Relaxed structures from a DFT study of interstitial N in In2O3 (Ia-3)

They can include metastable forms, forms that only their symmetry keeps from distorting, and reference structures, such as a clean host or a free molecule. Many lattices were held, and may come from another functional. Learned potentials proposed many of the starting structures, and made any amorphous part.

A supercell with the defect (64 In, 1 N and 96 O atoms, net moment 1 μB), relaxed in HSE06:
161
Lattice="0 -10.157 -10.157 0 -10.157 10.157 -10.157 0 10.157" pbc="T T T"
In -2.194 -10.153 -7.631
In -0.008 -7.615 -7.283
O -0.969 -11.574 -6.454
O -1.426 -8.799 -6.065
In -2.574 -12.33 -5.117
In -0.003 -10.146 -5.103
In -0.004 -5.076 -5.067
O -1.488 -13.932 -4.186
O -3.666 -8.8 -4.109
O -1.415 -11.096 -3.769
O -4.136 -11.573 -3.735
O -0.973 -6.502 -3.737
In -0.119 -12.76 -3.066
In -2.22 -15.268 -2.533
In -2.881 -10.15 -2.547
In -2.188 -5.076 -2.538
In 0.001 -17.771 -2.192
In -5.081 -12.698 -2.195
In -0.001 -7.618 -2.196
O -3.757 -14.269 -1.426
O -1.025 -13.863 -1.395
O -6.419 -11.128 -1.422
O -1.352 -9.161 -1.424
O -4.118 -8.738 -1.345
O -0.962 -3.65 -1.338
O -1.407 -16.592 -0.965
O -3.643 -11.499 -0.977
O -1.421 -6.415 -0.968
In -5.075 -15.227 0.001
In -2.518 -13.036 -0.017
In -7.617 -12.35 -0.003
In -5.072 -10.167 -0.003
In -2.542 -7.969 -0.015
In -5.036 -5.124 -0.004
In -0.001 -5.078 -0.004
In -2.545 -2.884 -0.001
O -3.651 -16.569 0.97
O -1.41 -11.503 1.007
O -6.495 -8.827 0.969
O -3.639 -6.44 0.977
O -1.426 -1.343 0.952
O -0.968 -18.899 1.337
O -4.088 -13.806 1.343
O -6.045 -11.587 1.341
O -1.32 -14.26 1.406
O -8.812 -11.128 1.414
O -3.727 -9.196 1.42
O -0.974 -8.724 1.356
O -6.405 -6.073 1.436
O -1.347 -4.111 1.421
O -4.111 -3.668 1.352
In -5.073 -7.635 2.198
In -0.002 -2.539 2.178
In -2.874 -15.224 2.535
In -7.272 -10.164 2.534
In -2.883 -5.084 2.537
In -2.199 -10.17 2.551
In -5.075 -12.701 2.883
In -5.053 -2.552 2.927
O -8.811 -9.184 3.647
O -1.348 -6.069 3.642
O -4.108 -16.645 3.735
O -1.343 -16.194 3.655
O -6.422 -14.266 3.661
O -9.194 -13.819 3.715
O -3.735 -11.133 3.666
O -6.047 -8.744 3.738
O -4.107 -6.505 3.736
O -6.421 -4.112 3.667
O -3.739 -0.951 3.655
O -0.964 -11.584 3.75
O -3.659 -13.891 4.114
O -6.499 -11.505 4.104
O -1.421 -8.823 4.108
O -8.746 -6.432 4.121
O -3.664 -3.744 4.108
In -0.008 -5.111 5.045
In -5.086 -20.303 5.091
In -2.544 -17.423 5.075
In -5.083 -15.228 5.089
In -7.626 -13.046 5.069
In -2.538 -12.355 5.088
In -5.077 -10.166 5.077
In -0.002 -10.159 5.09
In -7.617 -7.969 5.072
In -2.544 -7.288 5.074
In -5.086 -5.091 5.082
In -7.62 -2.884 5.092
O -8.736 -11.498 6.038
O -3.66 -8.823 6.047
O -6.506 -6.43 6.047
O -6.508 -16.562 6.057
O -1.422 -13.891 6.057
O -8.84 -14.298 6.435
O -6.072 -13.803 6.443
O -4.115 -11.583 6.43
O -9.184 -8.735 6.414
O -0.982 -6.511 6.416
O -6.05 -3.667 6.423
O -6.43 -19.333 6.505
O -3.737 -16.198 6.501
O -1.347 -11.13 6.506
O -6.413 -9.191 6.497
O -3.744 -6.063 6.495
O -8.815 -4.108 6.517
In -5.084 -17.765 7.274
In -5.081 -7.617 7.27
In -7.29 -15.203 7.631
In -2.884 -10.158 7.619
In -7.949 -10.137 7.597
In -7.273 -5.079 7.622
In -5.086 -12.689 7.977
O -8.807 -16.188 8.738
O -3.711 -14.263 8.736
N -9.619 -11.492 8.67
O -1.344 -9.191 8.732
O -8.815 -6.052 8.734
O -6.056 -16.664 8.814
O -6.469 -11.12 8.785
O -4.101 -8.721 8.807
O -6.046 -6.498 8.812
O -9.183 -1.414 8.814
O -8.826 -12.546 8.911
O -8.735 -18.962 9.184
O -6.407 -13.928 9.233
O -3.678 -11.492 9.191
O -8.711 -8.81 9.178
O -6.505 -3.734 9.189
In -10.131 -15.208 10.142
In -5.078 -10.115 10.141
In -7.613 -17.432 10.163
In -10.142 -10.1 10.233
In -2.53 -7.956 10.159
In -7.61 -7.263 10.154
In -7.391 -12.47 10.404
O -6.499 -8.802 11.141
O -8.736 -3.736 11.118
O -8.685 -13.948 11.236
O -9.185 -16.675 11.493
O -9.183 -6.504 11.495
O -5.94 -11.525 11.571
O -8.755 -11.156 11.585
O -3.731 -9.168 11.574
O -6.416 -6.038 11.576
In -10.139 -12.707 12.375
In -5.071 -7.605 12.355
In -7.951 -15.282 12.736
In -7.259 -10.133 12.725
In -7.961 -5.073 12.687
In -10.15 -7.621 13.043
O -8.816 -9.188 13.821
O -9.189 -13.814 13.934
O -6.047 -8.72 13.904
O -8.73 -6.431 14.248
O -6.5 -11.501 14.28
In -7.621 -7.95 15.249
O -8.735 -11.496 16.215
O -9.19 -8.73 16.58
In -10.155 -12.694 17.437
In -7.962 -10.152 17.778
In -10.156 -10.156 20.309
